Relaxed structures from a DFT study of GaAs (F-43m); under a constant hydrostatic tension of 2 GPa, in tension along [100]

They can include metastable forms, forms that only their symmetry keeps from distorting, and reference structures, such as a clean host or a free molecule. Many lattices were held, and may come from another functional.

The crystal (GaAs), relaxed in r2SCAN with its tensile strain held at 1% and its other strains free, under a hydrostatic tension of 2 GPa:
{"group": "I-4m2", "cell": {"a": 4.038, "c": 5.784}, "sites": [["As", "2d", 0, 0.5, 0.75], ["Ga", "2a", 0, 0, 0]]}

The crystal (GaAs), relaxed in r2SCAN with its tensile strain held at 2.5% and its other strains free, under a hydrostatic tension of 2 GPa:
{"group": "I-4m2", "cell": {"a": 4.023, "c": 5.87}, "sites": [["As", "2d", 0, 0.5, 0.75], ["Ga", "2a", 0, 0, 0]]}

The crystal (GaAs), relaxed in r2SCAN with its tensile strain held at 5% and its other strains free, under a hydrostatic tension of 2 GPa:
{"group": "I-4m2", "cell": {"a": 3.999, "c": 6.013}, "sites": [["As", "2d", 0, 0.5, 0.75], ["Ga", "2a", 0, 0, 0]]}

The crystal (GaAs), relaxed in r2SCAN with its tensile strain held at 7.5% and its other strains free, under a hydrostatic tension of 2 GPa:
{"group": "I-4m2", "cell": {"a": 3.98, "c": 6.156}, "sites": [["As", "2d", 0, 0.5, 0.75], ["Ga", "2a", 0, 0, 0]]}

The crystal (GaAs), relaxed in r2SCAN with its tensile strain held at 10% and its other strains free, under a hydrostatic tension of 2 GPa:
{"group": "I-4m2", "cell": {"a": 3.963, "c": 6.299}, "sites": [["As", "2d", 0, 0.5, 0.75], ["Ga", "2a", 0, 0, 0]]}

The crystal (GaAs), relaxed in r2SCAN with its tensile strain held at 12.5% and its other strains free, under a hydrostatic tension of 2 GPa:
{"group": "I-4m2", "cell": {"a": 3.949, "c": 6.442}, "sites": [["As", "2d", 0, 0.5, 0.75], ["Ga", "2a", 0, 0, 0]]}

The crystal (GaAs), relaxed in r2SCAN with its tensile strain held at 15% and its other strains free, under a hydrostatic tension of 2 GPa:
{"group": "I-4m2", "cell": {"a": 3.939, "c": 6.585}, "sites": [["As", "2d", 0, 0.5, 0.75], ["Ga", "2a", 0, 0, 0]]}

The crystal (GaAs), relaxed in r2SCAN with its tensile strain held at 17.5% and its other strains free, under a hydrostatic tension of 2 GPa:
{"group": "I-4m2", "cell": {"a": 3.93, "c": 6.728}, "sites": [["As", "2d", 0, 0.5, 0.75], ["Ga", "2a", 0, 0, 0]]}

The crystal (GaAs), relaxed in r2SCAN with its tensile strain held at 20% and its other strains free, under a hydrostatic tension of 2 GPa:
{"group": "I-4m2", "cell": {"a": 3.924, "c": 6.872}, "sites": [["As", "2d", 0, 0.5, 0.75], ["Ga", "2a", 0, 0, 0]]}

The crystal (GaAs), relaxed in r2SCAN with its tensile strain held at 22.5% and its other strains free, under a hydrostatic tension of 2 GPa:
{"group": "I-4m2", "cell": {"a": 3.917, "c": 7.015}, "sites": [["As", "2d", 0, 0.5, 0.75], ["Ga", "2a", 0, 0, 0]]}

The crystal (GaAs), relaxed in r2SCAN with its tensile strain held at 25% and its other strains free, under a hydrostatic tension of 2 GPa:
{"group": "I-4m2", "cell": {"a": 3.911, "c": 7.158}, "sites": [["As", "2d", 0, 0.5, 0.75], ["Ga", "2a", 0, 0, 0]]}

The crystal (GaAs), relaxed in r2SCAN with its tensile strain held at 27.5% and its other strains free, under a hydrostatic tension of 2 GPa:
{"group": "I-4m2", "cell": {"a": 3.9, "c": 7.301}, "sites": [["As", "2d", 0, 0.5, 0.75], ["Ga", "2a", 0, 0, 0]]}

The crystal (GaAs), relaxed in r2SCAN with its tensile strain held at 30% and its other strains free, under a hydrostatic tension of 2 GPa:
{"group": "I-4m2", "cell": {"a": 3.889, "c": 7.444}, "sites": [["As", "2d", 0, 0.5, 0.75], ["Ga", "2a", 0, 0, 0]]}

The crystal (GaAs), relaxed in r2SCAN with its tensile strain held at 35% and its other strains free, under a hydrostatic tension of 2 GPa:
{"group": "I-4m2", "cell": {"a": 3.861, "c": 7.731}, "sites": [["As", "2d", 0, 0.5, 0.75], ["Ga", "2a", 0, 0, 0]]}

The crystal (GaAs), relaxed in r2SCAN with its tensile strain held at 37.5% and its other strains free, under a hydrostatic tension of 2 GPa:
{"group": "I-4m2", "cell": {"a": 3.827, "c": 7.874}, "sites": [["As", "2d", 0, 0.5, 0.75], ["Ga", "2a", 0, 0, 0]]}

The crystal (GaAs), relaxed in r2SCAN with its tensile strain held at 32.5% and its other strains free, under a hydrostatic tension of 2 GPa:
{"group": "I-4m2", "cell": {"a": 3.879, "c": 7.587}, "sites": [["As", "2d", 0, 0.5, 0.75], ["Ga", "2a", 0, 0, 0]]}

The crystal (GaAs), relaxed in PBEsol with its tensile strain held at 1% and its other strains free, under a hydrostatic tension of 2 GPa:
{"group": "I-4m2", "cell": {"a": 4.034, "c": 5.778}, "sites": [["As", "2d", 0, 0.5, 0.75], ["Ga", "2a", 0, 0, 0]]}

The crystal (GaAs), relaxed in PBEsol with its tensile strain held at 2.5% and its other strains free, under a hydrostatic tension of 2 GPa:
{"group": "I-4m2", "cell": {"a": 4.018, "c": 5.863}, "sites": [["As", "2d", 0, 0.5, 0.75], ["Ga", "2a", 0, 0, 0]]}

The crystal (GaAs), relaxed in PBEsol with its tensile strain held at 5% and its other strains free, under a hydrostatic tension of 2 GPa:
{"group": "I-4m2", "cell": {"a": 3.994, "c": 6.006}, "sites": [["As", "2d", 0, 0.5, 0.75], ["Ga", "2a", 0, 0, 0]]}

The crystal (GaAs), relaxed in PBEsol with its tensile strain held at 7.5% and its other strains free, under a hydrostatic tension of 2 GPa:
{"group": "I-4m2", "cell": {"a": 3.973, "c": 6.149}, "sites": [["As", "2d", 0, 0.5, 0.75], ["Ga", "2a", 0, 0, 0]]}

The crystal (GaAs), relaxed in PBEsol with its tensile strain held at 10% and its other strains free, under a hydrostatic tension of 2 GPa:
{"group": "I-4m2", "cell": {"a": 3.955, "c": 6.292}, "sites": [["As", "2d", 0, 0.5, 0.75], ["Ga", "2a", 0, 0, 0]]}

The crystal (GaAs), relaxed in PBEsol with its tensile strain held at 12.5% and its other strains free, under a hydrostatic tension of 2 GPa:
{"group": "I-4m2", "cell": {"a": 3.94, "c": 6.435}, "sites": [["As", "2d", 0, 0.5, 0.75], ["Ga", "2a", 0, 0, 0]]}

The crystal (GaAs), relaxed in PBEsol with its tensile strain held at 15% and its other strains free, under a hydrostatic tension of 2 GPa:
{"group": "I-4m2", "cell": {"a": 3.928, "c": 6.578}, "sites": [["As", "2d", 0, 0.5, 0.75], ["Ga", "2a", 0, 0, 0]]}

The crystal (GaAs), relaxed in PBEsol with its tensile strain held at 17.5% and its other strains free, under a hydrostatic tension of 2 GPa:
{"group": "I-4m2", "cell": {"a": 3.916, "c": 6.721}, "sites": [["As", "2d", 0, 0.5, 0.75], ["Ga", "2a", 0, 0, 0]]}

The crystal (GaAs), relaxed in PBEsol with its tensile strain held at 20% and its other strains free, under a hydrostatic tension of 2 GPa:
{"group": "I-4m2", "cell": {"a": 3.905, "c": 6.864}, "sites": [["As", "2d", 0, 0.5, 0.75], ["Ga", "2a", 0, 0, 0]]}

The crystal (GaAs), relaxed in PBEsol with its tensile strain held at 22.5% and its other strains free, under a hydrostatic tension of 2 GPa:
{"group": "I-4m2", "cell": {"a": 3.893, "c": 7.007}, "sites": [["As", "2d", 0, 0.5, 0.75], ["Ga", "2a", 0, 0, 0]]}

The crystal (GaAs), relaxed in PBEsol with its tensile strain held at 25% and its other strains free, under a hydrostatic tension of 2 GPa:
{"group": "I-4m2", "cell": {"a": 3.878, "c": 7.15}, "sites": [["As", "2d", 0, 0.5, 0.75], ["Ga", "2a", 0, 0, 0]]}

The crystal (GaAs), relaxed in PBEsol with its tensile strain held at 27.5% and its other strains free, under a hydrostatic tension of 2 GPa:
{"group": "I-4m2", "cell": {"a": 3.862, "c": 7.293}, "sites": [["As", "2d", 0, 0.5, 0.75], ["Ga", "2a", 0, 0, 0]]}

The crystal (GaAs), relaxed in PBEsol with its tensile strain held at 32.5% and its other strains free, under a hydrostatic tension of 2 GPa:
{"group": "I-4m2", "cell": {"a": 3.819, "c": 7.579}, "sites": [["As", "2d", 0, 0.5, 0.75], ["Ga", "2a", 0, 0, 0]]}

The crystal (GaAs), relaxed in PBEsol with its tensile strain held at 35% and its other strains free, under a hydrostatic tension of 2 GPa:
{"group": "I-4m2", "cell": {"a": 3.769, "c": 7.722}, "sites": [["As", "2d", 0, 0.5, 0.75], ["Ga", "2a", 0, 0, 0]]}

The crystal (GaAs), relaxed in PBEsol with its tensile strain held at 30% and its other strains free, under a hydrostatic tension of 2 GPa:
{"group": "I-4m2", "cell": {"a": 3.845, "c": 7.436}, "sites": [["As", "2d", 0, 0.5, 0.75], ["Ga", "2a", 0, 0, 0]]}

The crystal (GaAs), relaxed in RPBE with its tensile strain held at 1% and its other strains free, under a hydrostatic tension of 2 GPa:
{"group": "I-4m2", "cell": {"a": 4.15, "c": 5.942}, "sites": [["As", "2d", 0, 0.5, 0.75], ["Ga", "2a", 0, 0, 0]]}

The crystal (GaAs), relaxed in RPBE with its tensile strain held at 2.5% and its other strains free, under a hydrostatic tension of 2 GPa:
{"group": "I-4m2", "cell": {"a": 4.137, "c": 6.03}, "sites": [["As", "2d", 0, 0.5, 0.75], ["Ga", "2a", 0, 0, 0]]}

The crystal (GaAs), relaxed in RPBE with its tensile strain held at 5% and its other strains free, under a hydrostatic tension of 2 GPa:
{"group": "I-4m2", "cell": {"a": 4.115, "c": 6.177}, "sites": [["As", "2d", 0, 0.5, 0.75], ["Ga", "2a", 0, 0, 0]]}

The crystal (GaAs), relaxed in RPBE with its tensile strain held at 7.5% and its other strains free, under a hydrostatic tension of 2 GPa:
{"group": "I-4m2", "cell": {"a": 4.099, "c": 6.324}, "sites": [["As", "2d", 0, 0.5, 0.75], ["Ga", "2a", 0, 0, 0]]}

The crystal (GaAs), relaxed in RPBE with its tensile strain held at 10% and its other strains free, under a hydrostatic tension of 2 GPa:
{"group": "I-4m2", "cell": {"a": 4.086, "c": 6.471}, "sites": [["As", "2d", 0, 0.5, 0.75], ["Ga", "2a", 0, 0, 0]]}

The crystal (GaAs), relaxed in RPBE with its tensile strain held at 12.5% and its other strains free, under a hydrostatic tension of 2 GPa:
{"group": "I-4m2", "cell": {"a": 4.074, "c": 6.618}, "sites": [["As", "2d", 0, 0.5, 0.75], ["Ga", "2a", 0, 0, 0]]}

The crystal (GaAs), relaxed in RPBE with its tensile strain held at 15% and its other strains free, under a hydrostatic tension of 2 GPa:
{"group": "I-4m2", "cell": {"a": 4.066, "c": 6.765}, "sites": [["As", "2d", 0, 0.5, 0.75], ["Ga", "2a", 0, 0, 0]]}

The crystal (GaAs), relaxed in RPBE with its tensile strain held at 17.5% and its other strains free, under a hydrostatic tension of 2 GPa:
{"group": "I-4m2", "cell": {"a": 4.06, "c": 6.913}, "sites": [["As", "2d", 0, 0.5, 0.75], ["Ga", "2a", 0, 0, 0]]}

The crystal (GaAs), relaxed in RPBE with its tensile strain held at 20% and its other strains free, under a hydrostatic tension of 2 GPa:
{"group": "I-4m2", "cell": {"a": 4.055, "c": 7.06}, "sites": [["As", "2d", 0, 0.5, 0.75], ["Ga", "2a", 0, 0, 0]]}

The crystal (GaAs), relaxed in RPBE with its tensile strain held at 22.5% and its other strains free, under a hydrostatic tension of 2 GPa:
{"group": "I-4m2", "cell": {"a": 4.051, "c": 7.207}, "sites": [["As", "2d", 0, 0.5, 0.75], ["Ga", "2a", 0, 0, 0]]}

The crystal (GaAs), relaxed in RPBE with its tensile strain held at 25% and its other strains free, under a hydrostatic tension of 2 GPa:
{"group": "I-4m2", "cell": {"a": 4.045, "c": 7.354}, "sites": [["As", "2d", 0, 0.5, 0.75], ["Ga", "2a", 0, 0, 0]]}

The crystal (GaAs), relaxed in RPBE with its tensile strain held at 27.5% and its other strains free, under a hydrostatic tension of 2 GPa:
{"group": "I-4m2", "cell": {"a": 4.036, "c": 7.501}, "sites": [["As", "2d", 0, 0.5, 0.75], ["Ga", "2a", 0, 0, 0]]}

The crystal (GaAs), relaxed in RPBE with its tensile strain held at 30% and its other strains free, under a hydrostatic tension of 2 GPa:
{"group": "I-4m2", "cell": {"a": 4.029, "c": 7.648}, "sites": [["As", "2d", 0, 0.5, 0.75], ["Ga", "2a", 0, 0, 0]]}

The crystal (GaAs), relaxed in RPBE with its tensile strain held at 35% and its other strains free, under a hydrostatic tension of 2 GPa:
{"group": "I-4m2", "cell": {"a": 4.003, "c": 7.942}, "sites": [["As", "2d", 0, 0.5, 0.75], ["Ga", "2a", 0, 0, 0]]}

The crystal (GaAs), relaxed in RPBE with its tensile strain held at 37.5% and its other strains free, under a hydrostatic tension of 2 GPa:
{"group": "I-4m2", "cell": {"a": 3.976, "c": 8.089}, "sites": [["As", "2d", 0, 0.5, 0.75], ["Ga", "2a", 0, 0, 0]]}

The crystal (GaAs), relaxed in RPBE with its tensile strain held at 32.5% and its other strains free, under a hydrostatic tension of 2 GPa:
{"group": "I-4m2", "cell": {"a": 4.019, "c": 7.795}, "sites": [["As", "2d", 0, 0.5, 0.75], ["Ga", "2a", 0, 0, 0]]}
